Relaxed structures: In0.1875Ga0.8125As0.25Sb0.75/AlAs0.125Sb0.875 on GaSb(001)

Each layer is strained to the substrate's lattice, and an alloy is one quasirandom cell.

A superlattice of the two layers (Al24As10Ga19In5Sb38), relaxed in r2SCAN:
96
Lattice="8.6394 0 0 0 8.6394 0 0 0 36.4028" pbc="T T T"
Ga 4.261 4.172 0.577
Ga 0.065 4.295 0.649
In 0.123 0.015 0.814
Ga 4.205 0.128 0.76
Sb 6.467 4.196 2.062
Sb 2.189 4.303 2.219
Sb 6.39 0.13 2.256
As 2.261 0.049 2.353
In 6.416 6.426 3.716
Ga 2.239 6.559 3.69
Ga 2.12 2.123 3.768
Ga 6.562 2.222 3.817
As 0.027 2.243 5.173
Sb 0.101 6.404 5.235
Sb 4.328 2.172 5.284
Sb 4.233 6.492 5.417
Ga 0.042 4.2 6.729
In 0.01 0.12 6.754
Ga 4.296 4.278 6.849
Ga 4.314 0.061 6.878
Sb 2.155 4.253 8.347
Sb 6.494 4.274 8.317
Sb 6.422 0.044 8.437
Sb 2.22 0.055 8.456
Ga 2.18 6.439 9.826
Ga 6.456 6.453 9.838
Ga 2.183 2.196 9.998
Ga 6.45 2.185 9.998
As 0.018 2.238 11.277
Sb 0.006 6.396 11.301
As 4.288 2.167 11.392
Sb 4.307 6.461 11.418
In 0.1 0.106 12.824
Ga 0.005 4.198 12.765
Ga 4.311 4.179 12.844
Ga 4.21 0.129 12.868
Sb 6.409 0.131 14.337
Sb 6.512 4.175 14.328
Sb 2.128 4.276 14.34
As 2.225 0.056 14.396
Ga 2.163 6.573 15.741
Ga 2.096 2.082 15.872
In 6.487 6.486 15.881
Ga 6.572 2.132 16.006
As 0.059 2.106 17.368
Sb 4.287 2.14 17.39
Sb 0.143 6.518 17.449
Sb 4.185 6.514 17.428
Al 0.06 4.171 18.783
Al 0.13 0.137 18.921
Al 4.267 4.314 18.881
Al 4.188 0.024 18.985
Sb 6.497 4.279 20.325
Sb 6.485 0.039 20.36
As 2.154 0.068 20.428
Sb 2.143 4.274 20.434
Al 6.505 6.475 21.833
Al 2.138 6.596 21.785
Al 2.253 2.066 21.939
Al 6.369 2.162 21.958
Sb 4.31 6.489 23.335
As 4.308 2.144 23.387
Sb 8.636 2.148 23.389
Sb 0.014 6.496 23.384
Al 4.323 0.091 24.824
Al 4.306 4.223 24.808
Al 8.63 0.005 24.934
Al 0.008 4.318 24.915
Sb 2.182 0.014 26.421
Sb 6.451 0.013 26.429
Sb 2.184 4.306 26.424
Sb 6.452 4.307 26.431
Al 6.479 2.143 28.003
Al 2.158 2.16 27.984
Al 2.17 6.479 27.961
Al 6.464 6.497 27.981
Sb 4.307 2.133 29.535
Sb 0.008 6.494 29.543
Sb 4.306 6.507 29.529
Sb 0.011 2.145 29.551
Al 4.327 4.323 31.017
Al 0.103 0.01 31.147
Al 8.627 4.311 31.09
Al 4.22 8.637 31.125
As 2.181 0.012 32.571
Sb 6.463 0.014 32.594
Sb 2.198 4.314 32.57
Sb 6.433 4.302 32.629
Al 2.265 2.061 34.027
Al 2.192 6.584 33.987
Al 6.443 6.499 34.132
Al 6.342 2.134 34.198
Sb 0.047 2.189 35.495
Sb 0.044 6.441 35.537
As 4.239 2.094 35.571
Sb 4.267 6.524 35.661
